Relaxed structures from a DFT study of interstitial F next to interstitial H in In2O3 (Ia-3)

They can include metastable forms, forms that only their symmetry keeps from distorting, and reference structures, such as a clean host or a free molecule. Many lattices were held, and may come from another functional. Learned potentials proposed many of the starting structures, and made any amorphous part.

A supercell with the defect (1 F, 1 H, 64 In and 96 O atoms, charge +1, net moment 1 μB), relaxed in HSE06:
162
Lattice="0 -10.157 -10.157 0 -10.157 10.157 -10.157 0 10.157" pbc="T T T"
In -2.212 -10.161 -7.602
O -0.96 -11.583 -6.428
O -1.424 -8.823 -6.046
In -2.535 -12.352 -5.094
In 0 -10.161 -5.084
O -1.428 -13.892 -4.117
O -3.673 -8.816 -4.108
O -4.107 -11.558 -3.75
O -1.358 -11.128 -3.666
O -0.989 -6.516 -3.745
In -0.023 -12.691 -2.888
In -2.185 -15.255 -2.579
In -2.878 -10.135 -2.547
In -2.202 -5.093 -2.535
In -0.004 -17.753 -2.196
In -5.101 -12.607 -2.249
O -3.776 -14.251 -1.404
O -1.093 -13.797 -1.354
O -6.549 -11.156 -1.366
O -1.349 -9.182 -1.425
O -0.976 -3.671 -1.357
O -4.116 -8.732 -1.344
O -1.457 -16.555 -0.98
O -3.706 -11.489 -0.982
O -1.403 -6.421 -0.97
In -0.037 -15.233 0
In -0.006 -10.152 -0.006
In -5.084 -10.12 0.004
In -2.531 -7.948 0.003
In -2.513 -2.861 -0.017
In -5.012 -15.365 0.089
In -2.583 -12.998 0.054
In -7.463 -12.444 0.131
In -10.152 -10.034 0.125
O -3.613 -16.615 1.022
O -1.443 -11.48 0.969
O -6.502 -8.806 0.972
O -3.652 -6.409 0.969
O -1.396 -1.317 0.99
O -8.761 -11.157 1.314
O -0.969 -8.733 1.34
O -4.077 -3.644 1.339
O -1.013 -18.845 1.367
O -1.358 -14.254 1.421
O -4.097 -13.84 1.382
O -5.976 -11.562 1.381
O -3.734 -9.169 1.423
O -6.418 -6.037 1.414
O -1.306 -4.092 1.405
In -0.008 -12.689 2.176
In -5.075 -7.601 2.197
In -7.254 -10.149 2.54
In -2.2 -10.143 2.548
In -2.868 -5.065 2.529
In -2.873 -15.228 2.578
In -5.056 -12.705 2.933
In -10.149 -7.62 2.888
In -0.002 -7.619 2.878
In -5.077 -2.545 2.872
O -1.351 -16.232 3.644
O -8.822 -9.22 3.622
O -1.342 -6.04 3.648
O -6.419 -4.117 3.647
O -6.414 -14.27 3.672
O -9.182 -13.811 3.747
O -0.974 -11.58 3.725
O -3.733 -11.12 3.671
O -6.051 -8.728 3.733
O -4.104 -6.488 3.735
O -3.74 -0.974 3.66
O -4.11 -16.663 3.752
O -3.65 -13.894 4.144
O -6.509 -11.501 4.106
O -1.421 -8.807 4.104
O -8.725 -6.453 4.065
O -3.662 -3.733 4.111
In -0.02 -15.278 5.014
In -7.627 -2.909 5.034
In -2.549 -17.446 5.088
In -5.084 -15.243 5.098
In -7.622 -13.038 5.09
In -2.535 -12.339 5.095
In -5.088 -10.151 5.079
In -0.005 -10.177 5.067
In -7.618 -7.961 5.072
In -2.546 -7.273 5.064
In -5.087 -5.074 5.076
In -0.001 -5.073 5.071
O -1.419 -13.912 6.028
O -3.68 -8.791 6.045
O -6.492 -6.419 6.047
O -6.516 -16.587 6.055
O -8.746 -11.5 6.05
O -8.795 -4.244 6.319
O -6.061 -13.816 6.427
O -4.13 -11.571 6.424
O -9.189 -8.732 6.404
O -0.971 -6.502 6.406
O -6.421 -19.357 6.513
O -3.746 -16.212 6.512
O -8.834 -14.259 6.513
O -1.37 -11.098 6.479
O -6.435 -9.186 6.495
O -3.738 -6.029 6.509
O -6.07 -3.649 6.455
In -5.09 -17.768 7.277
In -5.103 -7.609 7.271
In -7.284 -15.227 7.623
In -7.972 -10.161 7.61
In -2.925 -10.139 7.605
In -7.293 -5.056 7.612
In -5.082 -12.697 7.964
H -0.306 -10.636 8.01
In -10.155 -7.614 7.951
F -8.392 -3.151 8.564
O -8.841 -16.183 8.73
O -3.731 -14.254 8.732
O -6.437 -11.132 8.732
O -1.377 -9.132 8.723
O -8.796 -6.056 8.731
O -6.058 -16.648 8.814
O -9.215 -11.592 8.809
O -4.146 -8.728 8.816
O -6.06 -6.486 8.826
O -8.732 -18.939 9.207
O -6.496 -13.892 9.189
O -3.656 -11.488 9.187
O -8.741 -8.821 9.174
O -6.149 -3.751 9.275
In -7.628 -12.356 10.144
In -2.566 -7.97 10.136
In -10.116 -5.058 10.137
In -7.615 -17.403 10.156
In -5.066 -15.222 10.153
In -5.097 -10.171 10.158
In -7.622 -7.294 10.163
O -8.76 -13.895 11.083
O -6.508 -8.831 11.139
O -8.651 -3.763 11.192
O -9.202 -16.656 11.483
O -6.063 -11.595 11.497
O -9.174 -6.5 11.498
O -8.825 -11.128 11.565
O -3.745 -9.204 11.577
O -6.404 -6.099 11.619
In -5.072 -7.662 12.391
In -10.143 -2.546 12.353
In -7.97 -15.232 12.667
In -7.289 -10.174 12.695
In -7.944 -5.114 12.734
O -9.197 -13.827 13.83
O -8.817 -9.196 13.82
O -6.064 -8.75 13.908
O -6.502 -11.51 14.259
O -8.744 -6.432 14.274
In -5.087 -10.157 15.226
In -7.628 -7.968 15.24
O -8.733 -11.55 16.208
O -9.199 -8.742 16.58
In -10.091 -12.861 17.363
In -7.977 -10.131 17.753
O -9.776 -11.14 18.651
